Relaxed structures from a DFT study of interstitial H in amorphous InGaZnO4

They can include metastable forms and reference structures, such as a clean host or a free molecule. Learned potentials proposed many of the starting structures, and made any amorphous part.

A periodic cell (Ga24HIn24O96Zn24, charge -1), relaxed in HSE06:
169
Lattice="12.855 0 0 0 12.855 0 0 0 12.855" pbc="T T T"
O 5.578 7.449 0.169
O 11.137 8.651 0.247
O 0.715 7.708 0.301
In 2.697 7.881 0.485
O 8.303 7.276 0.588
O 2.7 9.931 0.836
Zn 4.576 10.747 0.838
O 0.847 3.974 0.972
O 0.172 11.06 1.01
In 7.977 11.495 0.986
Ga 5.845 0.741 1.122
Zn 11.223 10.441 1.113
Zn 7.978 3.334 1.169
In 5.14 5.751 1.307
Ga 6.757 8.439 1.331
Zn 0.681 0.423 1.48
Ga 10.28 1.03 1.461
In 11.716 4.114 1.474
Zn 2.451 3.06 1.613
O 11.206 6.024 1.643
O 9.899 2.869 1.738
Zn 12.304 7.529 1.701
O 4.365 1.702 1.856
O 6.048 11.936 1.914
O 6.627 4.506 1.958
Zn 9.43 6.56 1.969
O 3.478 6.88 2.08
O 5.273 9.414 2.118
O 2.303 12.258 2.085
O 7.001 1.861 2.15
O 11.808 0.569 2.323
O 9.084 12.782 2.37
O 7.837 9.811 2.452
O 3.752 4.286 2.58
In 1.46 10.489 2.701
O 6.305 7.022 2.831
O 1.581 1.835 2.93
O 10.597 10.476 3.017
In 5.493 3.047 3.093
O 0.358 8.579 3.119
In 3.281 0.653 3.365
O 8.909 5.145 3.368
Ga 3.025 5.672 3.468
O 9.927 7.762 3.474
Zn 4.66 8.141 3.509
Zn 7.956 0.887 3.642
O 11.843 3.794 3.603
Ga 9.187 9.408 3.616
In 6.165 10.78 3.616
Ga 7.122 5.602 3.75
O 1.254 6.057 3.755
Zn 10.963 12.336 3.815
Zn 9.952 3.07 3.874
O 2.789 9.316 3.852
Zn 11.893 9.501 4.167
Ga 1.706 7.871 4.313
O 0.062 11.238 4.274
In 0.097 1.918 4.385
O 4.342 11.98 4.435
O 4.425 1.973 4.639
Ga 0.056 4.938 4.611
O 10.962 1.392 4.693
O 8.328 2.451 4.716
O 6.055 4.385 4.657
O 3.572 6.891 4.772
In 9.836 6.247 4.912
O 7.02 12.447 4.852
O 5.526 9.351 4.984
O 8.346 9.712 5.198
Zn 3.737 10.298 5.29
O 1.05 3.595 5.356
O 7.761 6.62 5.388
O 11.791 6.001 5.567
In 5.323 0.446 5.799
O 11.124 8.979 5.809
O 10.051 11.922 5.833
O 0.891 0.657 5.878
Zn 4.775 3.611 5.894
Ga 0.632 11.729 5.955
O 1.251 8.055 6.073
Zn 8.163 11.455 6.073
In 7.019 8.489 6.232
O 2.211 10.938 6.377
Zn 10.497 0.923 6.522
In 7.855 2.913 6.637
O 9.438 4.852 6.553
O 3.493 4.744 6.679
Zn 12.317 7.689 6.651
Ga 10.728 10.479 6.763
O 5.777 2.255 6.946
In 3.954 6.796 6.947
Ga 1.901 3.849 6.997
Ga 7.873 5.821 7.176
O 3.905 9.047 7.173
Ga 2.044 9.316 7.175
O 5.991 6.95 7.342
O 12.358 11.124 7.346
O 8.71 1.173 7.434
Zn 11.284 5.206 7.532
O 7.101 10.358 7.544
O 11.789 1.831 7.641
O 4.732 12.636 7.652
Zn 0.811 1.165 7.814
O 2.465 2.296 7.831
O 0.584 4.843 7.782
O 8.388 7.377 8.028
O 7.347 4.302 8.129
O 11.49 7.032 8.191
In 5.13 10.657 8.237
O 9.773 10.1 8.261
In 4.4 1.85 8.54
O 2.805 6.932 8.706
O 1.161 9.172 8.72
Ga 8.574 1.061 9.244
Ga 11.425 2.653 9.204
Zn 6.849 7.446 9.23
In 10.051 8.093 9.168
Ga 8.204 10.597 9.22
O 0.985 12.597 9.229
O 11.132 4.455 9.341
In 1.158 5.91 9.412
In 12.655 10.599 9.45
O 3.659 10.506 9.626
Zn 2.75 12.112 9.652
O 6.932 1.668 9.865
O 4.747 3.453 9.904
In 2.865 8.67 9.946
O 9.852 2.101 9.986
O 6.454 11.145 9.967
O 8.924 12.236 10.002
O 0.041 2.16 10.19
In 6.79 3.847 10.153
O 5.38 8.258 10.157
O 4.043 0.673 10.257
O 8.367 9.042 10.266
O 11.393 9.161 10.419
O 6.688 5.938 10.602
O 1.905 4.463 10.717
O 12.658 6.582 10.833
O 11.808 12.048 10.809
Ga 0.293 0.45 10.944
Ga 11.163 5.493 10.875
In 6.056 0.057 10.983
O 9.753 6.668 10.989
Ga 3.574 3.949 11.235
O 1.049 9.646 11.228
Zn 6.021 9.69 11.332
Ga 5.07 6.798 11.362
O 3.231 7.346 11.459
Ga 10.126 12.335 11.455
Ga 12.52 8.311 11.709
O 1.982 12.322 11.672
Zn 9.785 2.814 11.792
In 0.634 3.265 11.898
Zn 8.175 5.932 11.949
Ga 3.234 0.807 12.015
O 8.114 3.894 12.031
O 11.348 4.06 12.107
H 4.669 10.267 12.087
O 4.597 5.098 12.213
In 9.269 8.826 12.168
O 2.929 2.566 12.361
O 10.119 1 12.496
O 0.399 1.28 12.617
Ga 1.468 10.78 12.592
O 7.227 0.3 12.669
O 9.747 11.031 12.727
O 4.658 12.79 12.688
O 7.341 9.696 12.782

A periodic cell (Ga24HIn24O96Zn24, charge +1), relaxed in r2SCAN:
169
Lattice="12.855 0 0 0 12.855 0 0 0 12.855" pbc="T T T"
O 4.588 12.626 0.007
O 6.77 9.885 0.092
O 5.626 7.436 0.169
O 0.795 7.555 0.314
O 11.313 8.681 0.329
O 8.453 7.364 0.44
In 2.754 7.896 0.463
O 2.601 9.944 0.749
O 0.88 3.97 0.978
In 7.947 11.498 0.996
Zn 8.012 3.429 1.124
O 0.126 11.191 1.07
Ga 5.873 0.777 1.173
Ga 6.984 8.294 1.213
Zn 11.195 10.464 1.165
In 5.11 5.736 1.3
Zn 3.935 11.29 1.296
H 5.605 9.909 1.383
Zn 0.691 0.462 1.491
Ga 10.323 1.069 1.499
In 11.737 4.101 1.461
O 11.219 6.03 1.485
Zn 2.486 3.056 1.597
O 9.904 2.901 1.716
Zn 12.371 7.477 1.723
O 4.389 1.717 1.9
Zn 9.483 6.562 1.918
O 6.699 4.642 1.968
O 7.049 1.994 2.068
O 3.552 6.965 2.125
O 5.002 9.879 2.168
O 2.422 12.204 2.186
O 7.797 9.702 2.342
O 6.385 12.219 2.255
O 11.853 0.659 2.437
O 9.155 12.794 2.404
O 3.781 4.314 2.538
In 1.341 10.48 2.738
O 6.371 7.213 2.773
O 1.565 1.804 2.884
O 10.549 10.499 3.031
In 5.571 3.112 3.114
O 0.32 8.549 3.145
O 8.942 5.205 3.337
O 9.967 7.799 3.404
In 3.276 0.759 3.484
Ga 3.078 5.678 3.493
Zn 4.654 8.221 3.453
Zn 7.88 0.89 3.568
O 11.799 3.806 3.593
Ga 9.134 9.402 3.559
Ga 7.15 5.711 3.708
O 1.293 6.042 3.735
O 2.769 9.34 3.811
In 6.29 10.862 3.788
Zn 10.794 12.367 3.835
Zn 9.852 3.13 3.863
Zn 11.801 9.434 4.172
In 12.83 1.873 4.307
Ga 1.72 7.864 4.307
O 0.011 11.157 4.306
O 4.375 12.07 4.488
O 8.157 2.536 4.635
O 5.969 4.59 4.608
Ga 0.09 4.902 4.578
O 10.801 1.433 4.711
O 4.48 2.067 4.671
O 3.579 6.949 4.765
In 9.912 6.303 4.882
O 5.412 9.368 4.979
O 8.129 9.867 5.02
O 7.08 12.553 4.995
Zn 3.685 10.397 5.205
O 1.031 3.512 5.302
O 7.823 6.703 5.353
O 11.867 6.024 5.527
O 0.822 0.635 5.835
O 10.996 8.878 5.807
In 5.357 0.524 5.865
Zn 4.84 3.675 5.917
O 10.097 11.877 5.868
Ga 0.618 11.703 5.953
O 1.278 8.081 6.076
In 6.974 8.519 6.204
Zn 8.205 11.529 6.173
O 2.245 10.967 6.38
Zn 10.51 0.901 6.546
O 9.51 4.871 6.493
In 7.88 2.873 6.633
O 3.439 4.726 6.581
Zn 12.35 7.681 6.62
Ga 10.757 10.415 6.778
Ga 1.888 3.778 6.938
In 3.921 6.761 6.899
O 5.786 2.318 7.002
Ga 7.95 5.806 7.107
Ga 2.042 9.352 7.183
O 5.974 6.917 7.262
O 8.703 1.099 7.422
O 3.898 9.033 7.401
O 12.417 10.967 7.353
Zn 11.366 5.161 7.482
O 7.127 10.354 7.535
O 11.8 1.775 7.654
O 0.578 4.786 7.738
O 4.724 12.671 7.713
Zn 0.82 1.123 7.805
O 2.461 2.244 7.81
O 8.361 7.372 8.021
O 7.421 4.313 8.109
O 11.576 6.996 8.174
O 9.799 10.033 8.287
In 5.126 10.694 8.274
In 4.381 1.833 8.585
O 2.886 6.783 8.711
O 1.251 9.135 8.777
Zn 6.735 7.293 9.101
In 10.058 8.001 9.089
Ga 8.589 1.033 9.245
Ga 11.437 2.63 9.203
Ga 8.242 10.593 9.208
O 0.992 12.549 9.232
O 11.134 4.434 9.303
In 1.166 5.866 9.377
In 12.667 10.521 9.498
Zn 2.731 12.044 9.717
In 3.103 8.596 9.784
O 6.941 1.637 9.852
O 4.759 3.444 9.907
O 3.786 10.536 9.858
O 9.866 2.07 9.999
O 6.49 11.135 9.956
O 8.958 12.21 10.001
In 6.82 3.806 10.124
O 5.4 8.229 10.12
O 0.065 2.133 10.176
O 4.074 0.638 10.355
O 8.3 9.095 10.376
O 11.302 9.049 10.487
O 6.683 5.916 10.571
O 1.918 4.424 10.704
O 12.682 6.532 10.826
Ga 0.28 0.435 10.947
Ga 11.19 5.441 10.853
O 9.789 6.654 10.928
O 11.818 11.982 10.859
In 6.053 0.022 10.986
Ga 3.58 3.918 11.239
Zn 6.365 9.529 11.161
O 0.911 9.651 11.247
Ga 5.088 6.753 11.363
O 3.283 7.361 11.434
Ga 10.127 12.294 11.478
Ga 12.613 8.214 11.744
O 1.95 12.324 11.708
Zn 9.799 2.769 11.807
In 0.642 3.249 11.899
Zn 8.214 5.926 11.856
O 8.152 3.916 11.998
In 9.617 8.771 11.994
Ga 3.252 0.763 12.079
O 11.356 4.016 12.083
O 4.603 5.074 12.218
O 2.954 2.532 12.393
O 10.108 0.946 12.534
O 0.335 1.271 12.636
Ga 1.324 10.791 12.573
O 7.166 0.316 12.674
O 9.674 10.928 12.71

A periodic cell (Ga24HIn24O96Zn24, charge +1), relaxed in HSE06:
169
Lattice="12.855 0 0 0 12.855 0 0 0 12.855" pbc="T T T"
O 4.591 12.623 0.021
O 6.768 9.881 0.103
O 5.685 7.403 0.157
O 0.786 7.516 0.282
O 11.317 8.674 0.316
O 8.474 7.373 0.432
In 2.725 7.887 0.442
O 2.575 9.921 0.754
O 0.853 3.947 0.976
In 7.945 11.487 1.002
Zn 8 3.431 1.127
O 0.12 11.185 1.086
Ga 5.875 0.761 1.185
Ga 7.003 8.292 1.212
Zn 11.188 10.453 1.169
In 5.123 5.738 1.285
Zn 3.912 11.267 1.275
H 5.627 9.925 1.383
Zn 0.674 0.458 1.497
Ga 10.309 1.074 1.498
In 11.724 4.102 1.467
Zn 2.466 3.059 1.602
O 11.236 6.021 1.593
O 9.903 2.904 1.715
Zn 12.393 7.475 1.713
O 4.391 1.704 1.901
Zn 9.488 6.583 1.923
O 6.682 4.638 1.967
O 7.03 2 2.074
O 3.568 6.972 2.083
O 5.012 9.897 2.154
O 2.414 12.194 2.182
O 7.792 9.707 2.346
O 6.419 12.23 2.283
O 11.84 0.672 2.426
O 9.151 12.802 2.405
O 3.772 4.324 2.519
In 1.334 10.485 2.748
O 6.381 7.209 2.778
O 1.569 1.794 2.9
O 10.53 10.502 3.033
In 5.546 3.115 3.093
O 0.32 8.562 3.145
O 8.928 5.214 3.336
Ga 3.077 5.703 3.449
O 9.937 7.813 3.422
Zn 4.654 8.23 3.431
In 3.28 0.751 3.46
Zn 7.849 0.875 3.566
O 11.814 3.79 3.591
Ga 9.117 9.413 3.571
Ga 7.146 5.703 3.72
O 1.3 6.054 3.705
O 2.758 9.337 3.797
In 6.274 10.865 3.793
Zn 10.8 12.377 3.828
Zn 9.871 3.1 3.885
Zn 11.794 9.451 4.159
In 12.847 1.884 4.324
Ga 1.712 7.87 4.31
O 0.005 11.173 4.301
Ga 0.095 4.916 4.547
O 4.352 12.073 4.48
O 5.964 4.564 4.589
O 10.834 1.425 4.721
O 4.476 2.055 4.657
O 8.178 2.508 4.666
O 3.567 6.95 4.741
In 9.933 6.295 4.852
O 5.404 9.372 4.962
O 8.1 9.851 5.027
O 7.041 12.549 5.021
Zn 3.67 10.391 5.192
O 1.02 3.536 5.309
O 7.835 6.664 5.393
O 11.898 6.074 5.461
O 0.808 0.637 5.847
O 11.012 8.918 5.803
In 5.308 0.512 5.862
Zn 4.818 3.677 5.894
O 10.075 11.876 5.883
Ga 0.601 11.709 5.952
O 1.295 8.087 6.084
In 6.948 8.495 6.187
Zn 8.183 11.51 6.176
O 2.221 10.965 6.352
O 9.631 4.903 6.48
Zn 10.505 0.901 6.552
In 7.802 2.792 6.637
O 3.436 4.738 6.587
Zn 12.343 7.696 6.595
Ga 10.756 10.43 6.791
Ga 1.885 3.796 6.935
In 3.885 6.778 6.874
O 5.734 2.305 7.007
Ga 8.098 5.765 7.116
O 5.903 6.99 7.24
Ga 2.035 9.373 7.191
O 8.698 1.092 7.445
O 3.885 9.072 7.406
O 12.41 10.987 7.372
Zn 11.413 5.185 7.488
O 7.112 10.338 7.547
O 11.794 1.767 7.672
O 4.705 12.67 7.712
Zn 0.814 1.12 7.815
O 2.449 2.262 7.812
O 0.6 4.81 7.757
O 7.462 4.286 8.067
O 11.547 7.029 8.147
O 8.348 7.323 8.061
O 9.776 10.021 8.274
In 5.136 10.707 8.28
In 4.343 1.824 8.593
O 2.879 6.801 8.697
O 1.286 9.189 8.803
Zn 6.67 7.227 9.05
In 10.044 8.007 9.085
Ga 11.437 2.635 9.207
Ga 8.243 10.595 9.213
Ga 8.607 1.03 9.264
O 11.146 4.437 9.303
O 1.01 12.555 9.255
In 1.21 5.849 9.403
In 12.671 10.526 9.512
In 3.148 8.597 9.758
Zn 2.74 12.021 9.757
O 6.966 1.639 9.873
O 4.767 3.417 9.917
O 3.819 10.529 9.866
O 9.869 2.084 10.002
O 6.502 11.153 9.962
O 8.975 12.208 10.006
In 6.826 3.791 10.105
O 5.42 8.214 10.13
O 0.051 2.137 10.194
O 4.089 0.636 10.37
O 8.318 9.117 10.394
O 6.67 5.878 10.548
O 11.297 9.049 10.473
O 1.93 4.408 10.725
Ga 11.202 5.448 10.837
O 12.69 6.54 10.79
Ga 0.287 0.436 10.945
O 9.802 6.657 10.926
O 11.822 11.99 10.859
In 6.062 0.029 10.991
Zn 6.392 9.528 11.156
Ga 3.594 3.901 11.252
O 0.877 9.666 11.266
Ga 5.097 6.753 11.365
O 3.303 7.393 11.429
Ga 10.133 12.291 11.489
Ga 12.608 8.212 11.726
O 1.967 12.309 11.725
Zn 9.805 2.782 11.809
Zn 8.213 5.931 11.827
In 0.635 3.244 11.904
O 8.149 3.918 11.993
In 9.631 8.771 11.987
Ga 3.258 0.757 12.092
O 11.362 4.039 12.089
O 4.587 5.088 12.216
O 2.973 2.525 12.403
O 10.112 0.948 12.534
O 0.379 1.265 12.626
Ga 1.31 10.792 12.588
O 7.155 0.292 12.684
O 9.673 10.929 12.717

A periodic cell (Ga24HIn24O96Zn24, charge +1), relaxed in r2SCAN:
169
Lattice="12.855 0 0 0 12.855 0 0 0 12.855" pbc="T T T"
O 5.593 7.394 0.163
O 0.625 7.532 0.255
O 11.197 8.737 0.293
O 8.307 7.317 0.531
In 2.602 7.641 0.482
O 2.653 9.703 0.698
O 0.853 3.985 0.987
In 7.943 11.464 0.973
Ga 6.004 0.77 1.138
O 4.233 1.176 1.069
Zn 7.961 3.423 1.135
Zn 11.258 10.524 1.128
O 0.23 11.194 1.061
Zn 4.303 10.806 1.206
In 5.202 5.675 1.312
Ga 6.728 8.454 1.314
Zn 0.546 0.381 1.398
In 11.704 4.131 1.434
Ga 10.244 1.103 1.457
Zn 2.412 3.029 1.585
O 11.146 6.032 1.55
O 9.84 2.929 1.716
Zn 12.235 7.54 1.705
Zn 9.388 6.559 1.92
O 2.75 11.883 1.957
O 6.112 12.014 2.006
O 6.93 1.979 2.121
O 6.744 4.595 2.116
O 3.523 6.736 2.074
O 5.261 9.436 2.14
O 11.753 0.648 2.413
O 7.85 9.808 2.395
O 9.042 12.83 2.354
O 3.847 4.092 2.601
O 1.606 1.551 2.728
In 1.514 10.387 2.693
O 6.381 7.117 2.849
O 10.599 10.555 3.011
In 3.424 0.504 3.145
O 0.37 8.516 3.102
O 9.983 7.817 3.349
In 5.784 3.196 3.465
O 11.865 3.752 3.548
O 9.008 5.191 3.451
Ga 3.078 5.515 3.467
Zn 4.662 8.109 3.508
Zn 7.896 0.884 3.626
Ga 9.201 9.437 3.569
O 1.3 5.978 3.688
In 6.226 10.753 3.688
Zn 9.816 3.203 3.844
Ga 7.231 5.774 3.831
Zn 10.694 12.417 3.809
O 2.83 9.227 3.858
Zn 11.919 9.536 4.112
In 12.844 1.846 4.211
O 0.175 11.183 4.191
O 4.602 1.745 4.263
Ga 1.732 7.775 4.29
O 7.999 2.593 4.538
O 4.381 11.895 4.472
Ga 0.12 4.853 4.559
O 10.725 1.522 4.668
O 3.556 6.82 4.732
O 6.092 4.707 4.863
In 10.012 6.398 4.883
O 7.045 12.482 4.886
O 5.498 9.286 5.003
O 8.29 9.778 5.111
O 1.153 3.495 5.228
Zn 3.734 10.261 5.301
O 7.968 6.729 5.442
O 11.904 5.966 5.537
O 11.112 8.903 5.717
In 5.285 0.464 5.788
O 0.663 0.68 5.83
O 10.094 11.915 5.787
Ga 0.614 11.74 5.883
O 1.325 8.037 6.085
Zn 8.185 11.496 6.09
In 7.02 8.512 6.248
O 2.218 11.021 6.354
Zn 10.562 0.915 6.503
O 9.511 4.7 6.538
In 7.913 2.874 6.572
Zn 5.33 4.237 6.609
Zn 12.383 7.689 6.645
Ga 10.744 10.42 6.69
O 3.537 4.779 6.794
O 5.738 2.289 6.88
Ga 1.978 3.775 6.895
In 3.782 6.899 6.888
Ga 8.103 5.783 7.135
O 5.843 6.967 7.205
Ga 1.972 9.424 7.171
O 3.85 9.156 7.264
O 12.379 11.041 7.282
O 8.723 1.133 7.369
Zn 11.415 5.133 7.469
O 7.099 10.386 7.502
O 11.773 1.804 7.667
O 0.638 4.8 7.669
O 4.729 12.669 7.714
Zn 0.786 1.148 7.803
O 2.458 2.214 7.775
O 7.117 4.373 7.922
O 11.342 7.014 8.028
O 8.281 7.335 8.094
O 9.786 10.071 8.2
In 5.076 10.661 8.272
In 4.38 1.821 8.546
O 2.778 6.974 8.712
O 1.136 9.206 8.73
Zn 6.551 7.214 9.025
Ga 8.238 10.624 9.13
Ga 8.604 1.087 9.19
Ga 11.442 2.663 9.216
In 9.998 8.053 9.163
O 11.199 4.475 9.306
O 0.998 12.574 9.25
In 1.182 5.848 9.356
In 12.596 10.606 9.448
O 6.941 1.691 9.78
Zn 2.752 12.18 9.774
O 4.705 3.468 9.85
O 3.707 10.567 9.883
O 6.472 11.085 9.908
O 9.825 2.169 9.965
In 2.835 8.687 9.963
O 8.895 12.265 9.978
O 0.088 2.159 10.15
O 5.332 8.229 10.138
In 6.745 3.825 10.152
O 8.37 9.133 10.292
O 4.12 0.71 10.447
O 11.308 9.148 10.443
O 6.639 5.909 10.549
O 1.898 4.482 10.725
O 12.636 6.623 10.702
O 11.768 12.073 10.785
In 6.108 0.012 10.859
Ga 11.177 5.501 10.851
Ga 0.282 0.464 10.954
O 9.75 6.674 10.968
Zn 6.437 9.455 11.088
Ga 3.543 3.887 11.239
O 0.969 9.67 11.227
Ga 5.025 6.749 11.373
O 3.203 7.273 11.428
Ga 10.098 12.363 11.449
H 4.224 11.216 11.576
Ga 12.51 8.291 11.686
Zn 9.76 2.85 11.786
O 1.969 12.397 11.795
In 0.637 3.245 11.895
Zn 8.15 5.979 11.894
O 8.076 3.932 12.021
O 11.338 4.062 12.074
O 4.618 5.014 12.223
In 9.351 8.859 12.162
Ga 3.382 0.719 12.286
O 2.785 2.525 12.304
O 4.594 11.767 12.302
O 9.995 1.022 12.499
O 7.122 0.298 12.607
O 0.138 1.29 12.626
Ga 1.48 10.763 12.593
O 9.736 11.056 12.736
O 7.254 9.72 12.758

A periodic cell (Ga24HIn24O96Zn24, charge +1), relaxed in HSE06:
169
Lattice="12.855 0 0 0 12.855 0 0 0 12.855" pbc="T T T"
O 5.613 7.424 0.109
O 0.614 7.561 0.247
O 11.168 8.734 0.287
In 2.583 7.672 0.435
O 8.32 7.353 0.504
O 2.678 9.706 0.674
O 0.799 3.971 0.972
In 7.893 11.451 0.957
O 4.221 1.173 1.109
Zn 11.233 10.556 1.117
O 0.238 11.153 1.063
Ga 6.002 0.77 1.205
In 5.18 5.741 1.248
Zn 4.299 10.807 1.22
Zn 7.992 3.462 1.313
Ga 6.718 8.473 1.291
Zn 0.475 0.388 1.386
Ga 10.122 1.011 1.377
In 11.671 4.116 1.449
Zn 2.347 2.994 1.548
O 9.868 2.863 1.744
Zn 12.254 7.539 1.701
O 11.192 6.008 1.794
Zn 9.418 6.649 1.9
O 3.48 6.723 2.005
O 2.722 11.85 1.988
O 6.045 11.98 2.011
O 6.573 4.545 2.079
O 5.26 9.421 2.138
O 11.609 0.433 2.201
O 6.849 1.984 2.261
O 8.87 12.832 2.255
O 7.837 9.779 2.369
O 3.699 4.081 2.608
O 1.585 1.512 2.743
In 1.46 10.404 2.719
O 6.3 7.069 2.81
O 10.573 10.532 3.004
O 0.349 8.562 3.117
In 3.41 0.453 3.154
O 8.868 5.243 3.261
In 5.519 3.208 3.374
Ga 2.999 5.556 3.408
O 9.983 7.827 3.435
Zn 4.639 8.105 3.492
O 11.943 3.683 3.58
Ga 9.172 9.436 3.569
Zn 7.877 0.862 3.656
O 1.24 6.026 3.656
In 6.224 10.735 3.694
Ga 7.151 5.728 3.783
O 2.797 9.225 3.833
Zn 11.042 12.32 3.832
Zn 10.142 2.844 3.88
Zn 11.861 9.505 4.113
O 0.081 11.273 4.234
O 4.486 1.735 4.308
Ga 1.706 7.794 4.296
In 0.292 1.887 4.399
O 4.372 11.88 4.483
O 8.435 2.43 4.629
Ga 0.112 4.888 4.563
O 11.158 1.302 4.705
O 3.528 6.802 4.708
O 6.194 4.507 4.846
In 9.936 6.207 4.766
O 6.992 12.483 4.906
O 5.479 9.262 4.985
O 8.203 9.796 5.065
O 1.248 3.607 5.253
Zn 3.728 10.236 5.283
O 7.907 6.689 5.391
O 11.844 5.967 5.5
In 5.24 0.453 5.796
O 11.158 9.013 5.784
O 10.045 11.918 5.828
O 0.996 0.67 5.922
Ga 0.63 11.764 5.937
O 1.302 7.991 6.086
Zn 8.161 11.49 6.078
In 7.01 8.497 6.219
O 2.175 10.909 6.294
Zn 10.585 0.875 6.533
In 7.925 2.879 6.534
O 9.527 4.759 6.497
Zn 5.368 4.212 6.616
Zn 12.318 7.684 6.601
O 3.602 4.813 6.833
Ga 10.76 10.496 6.752
O 5.763 2.251 6.879
In 3.802 6.91 6.889
Ga 2.034 3.843 6.956
Ga 8.089 5.797 7.09
O 5.851 6.977 7.193
Ga 1.974 9.352 7.169
O 3.855 9.15 7.263
O 8.766 1.188 7.387
O 12.355 11.199 7.351
Zn 11.393 5.181 7.466
O 7.076 10.364 7.508
O 11.83 1.819 7.643
O 0.662 4.845 7.671
O 4.694 12.663 7.72
Zn 0.855 1.178 7.873
O 2.503 2.298 7.851
O 7.136 4.368 7.867
O 11.393 7.035 8.081
O 8.301 7.34 8.054
O 9.771 10.071 8.214
In 5.077 10.664 8.275
In 4.413 1.821 8.56
O 2.728 7.026 8.677
O 1.136 9.266 8.733
Zn 6.591 7.209 9.011
In 10.002 8.07 9.148
Ga 8.228 10.632 9.123
Ga 8.612 1.117 9.193
Ga 11.45 2.672 9.185
O 11.235 4.483 9.292
O 1.039 12.6 9.301
In 1.165 5.88 9.361
In 12.61 10.637 9.474
O 6.956 1.705 9.81
Zn 2.788 12.184 9.824
O 9.822 2.231 9.932
O 4.726 3.457 9.873
O 3.725 10.556 9.884
O 6.476 11.123 9.905
O 8.902 12.28 9.947
In 2.81 8.713 9.953
O 5.357 8.222 10.104
O 0.071 2.175 10.153
In 6.747 3.818 10.211
O 8.366 9.141 10.286
O 11.308 9.171 10.434
O 4.144 0.726 10.469
O 6.649 5.895 10.53
O 1.89 4.495 10.715
O 12.64 6.633 10.722
Ga 11.177 5.516 10.822
O 11.778 12.094 10.79
In 6.117 0.029 10.885
O 9.751 6.679 10.937
Ga 0.294 0.483 10.958
Zn 6.428 9.472 11.061
Ga 3.534 3.897 11.228
O 0.964 9.685 11.234
Ga 5.027 6.771 11.329
O 3.208 7.31 11.399
Ga 10.091 12.359 11.418
H 4.23 11.23 11.597
Ga 12.489 8.315 11.682
Zn 9.735 2.882 11.768
O 1.993 12.401 11.828
In 0.615 3.276 11.876
Zn 8.164 5.983 11.883
O 8.063 3.949 12.076
O 11.314 4.108 12.087
In 9.34 8.893 12.145
O 4.595 5.057 12.183
Ga 3.394 0.733 12.306
O 2.801 2.543 12.315
O 4.602 11.781 12.312
O 9.944 1.036 12.417
O 7.079 0.327 12.644
O 0.191 1.322 12.607
Ga 1.495 10.766 12.604
O 7.232 9.741 12.738
O 9.711 11.065 12.711
